Relaxed crystal structures

ScNb7O12 (R3), relaxed in r2SCAN:
{"group": "R3", "cell": {"a": 8.075, "c": 14.505}, "sites": [["Sc", "3a", 0, 0, 0.271], ["Nb", "3a", 0, 0, 0.7208], ["Nb", "9b", 0.2093, 0.1911, 0.0755], ["Nb", "9b", 0.7847, 0.8098, 0.9198], ["O", "9b", 0.4282, 0.1726, -0.006], ["O", "9b", 0.5878, 0.8342, -0.0023], ["O", "9b", 0.7906, 0.8138, 0.1672], ["O", "9b", 0.2022, 0.1769, 0.822]]}

ZrNb4O8 (P63/mmc), relaxed in r2SCAN:
{"group": "P6_3/mmc", "cell": {"a": 5.833, "c": 10.755}, "sites": [["Zr", "2a", 0, 0, 0], ["Nb", "6h", 0.1704, 0.3408, 0.25], ["Nb", "2d", "2/3", "1/3", 0.25], ["O", "12k", 0.8374, 0.6748, 0.1268], ["O", "4f", "1/3", "2/3", 0.1345]]}

NbO2 (Pbca), relaxed in r2SCAN:
{"group": "Pbca", "cell": {"a": 9.291, "b": 5.708, "c": 5.28}, "sites": [["Nb", "8c", 0.1211, 0.1086, 0.9032], ["O", "8c", 0.0044, 0.1382, 0.2523], ["O", "8c", 0.2427, 0.106, 0.5675]]}

Mg2TiNb8O16 (P2), relaxed in r2SCANh:
{"group": "P2", "cell": {"a": 5.034, "b": 5.806, "c": 10.389, "beta": 89.61}, "sites": [["Ti", "1a", 0, 0, 0], ["Mg", "1b", 0, 0.5292, 0.5], ["Mg", "1d", 0.5, 0.2243, 0.5], ["Nb", "2e", 0.3345, -0.0022, 0.2454], ["Nb", "2e", 0.3365, 0.5007, 0.2367], ["Nb", "2e", 0.8355, 0.2514, 0.2449], ["Nb", "2e", 0.83, 0.7483, 0.2474], ["O", "2e", 0.6854, -0.001, 0.118], ["O", "2e", 0.6737, 0.501, 0.1293], ["O", "2e", 0.1629, 0.2343, 0.1156], ["O", "2e", 0.1572, 0.7633, 0.1167], ["O", "2e", 0.6606, 0.0074, 0.3682], ["O", "2e", 0.6708, 0.4889, 0.3755], ["O", "2e", 0.1764, 0.2637, 0.3728], ["O", "2e", 0.1629, 0.7386, 0.3651]]}

MgNbO3 (P-1), relaxed in r2SCAN:
{"group": "P-1", "cell": {"a": 5.083, "b": 5.194, "c": 5.554, "alpha": 92.27, "beta": 63.43, "gamma": 119.7}, "sites": [["Mg", "2i", 0.2969, 0.6506, 0.0598], ["Nb", "2i", 0.7323, 0.8628, 0.457], ["O", "2i", 0.8014, 0.7436, 0.768], ["O", "2i", 0.4864, 0.0322, 0.7455], ["O", "2i", 0.2005, 0.4351, 0.7347]]}

Tl2MgO4 (P4122), relaxed in HSE06:
{"group": "P4_122", "cell": {"a": 6.441, "c": 9.105}, "sites": [["Tl", "4c", 0.254, 0.254, 0.375], ["Tl", "4a", 0, 0.2659, 0], ["Mg", "4b", 0.5, 0.2644, 0], ["O", "8d", 0.9696, 0.7379, 0.2518], ["O", "8d", 0.5149, 0.2639, 0.2305]]}

Tl2MgO4 (Fd-3m), relaxed in HSE06:
{"group": "Fd-3m", "origin": 2, "cell": {"a": 9.19}, "sites": [["Mg", "8a", 0.125, 0.125, 0.125], ["Tl", "16d", 0.5, 0.5, 0.5], ["O", "32e", 0.2534, 0.2534, 0.2534]]}

Tl2Nb2O7 (Imma), relaxed in HSE06:
{"group": "Imma", "cell": {"a": 7.409, "b": 7.44, "c": 10.826}, "sites": [["Nb", "4a", 0, 0, 0], ["Nb", "4c", 0.25, 0.25, 0.25], ["Tl", "4b", 0, 0, 0.5], ["Tl", "4d", 0.25, 0.25, 0.75], ["O", "4e", 0, 0.25, 0.5773], ["O", "4e", 0, 0.25, 0.3073], ["O", "4e", 0, 0.25, 0.9436], ["O", "16j", 0.1918, 0.0657, 0.1222]]}

Tl4Nb4O13 (R3m), relaxed in HSE06:
{"group": "R3m", "cell": {"a": 7.486, "c": 18.525}, "sites": [["Nb", "3a", 0, 0, 0], ["Nb", "9b", 0.8315, 0.1685, 0.1634], ["Tl", "3a", 0, 0, 0.4952], ["Tl", "9b", 0.1713, 0.8287, 0.3294], ["O", "3a", 0, 0, 0.3699], ["O", "9b", 0.8756, 0.1244, 0.053], ["O", "9b", 0.1242, 0.8758, 0.9273], ["O", "9b", 0.1233, 0.8767, 0.1758], ["O", "9b", 0.8759, 0.1241, 0.8032]]}

Tl2MgO4 (Imma), relaxed in r2SCAN:
{"group": "Imma", "cell": {"a": 6.415, "b": 6.56, "c": 9.126}, "sites": [["Tl", "4e", 0, 0.25, 0.1328], ["Tl", "4b", 0, 0, 0.5], ["Mg", "4d", 0.25, 0.25, 0.75], ["O", "8h", 0, 0.9671, 0.2547], ["O", "8i", 0.2603, 0.25, 0.9801]]}
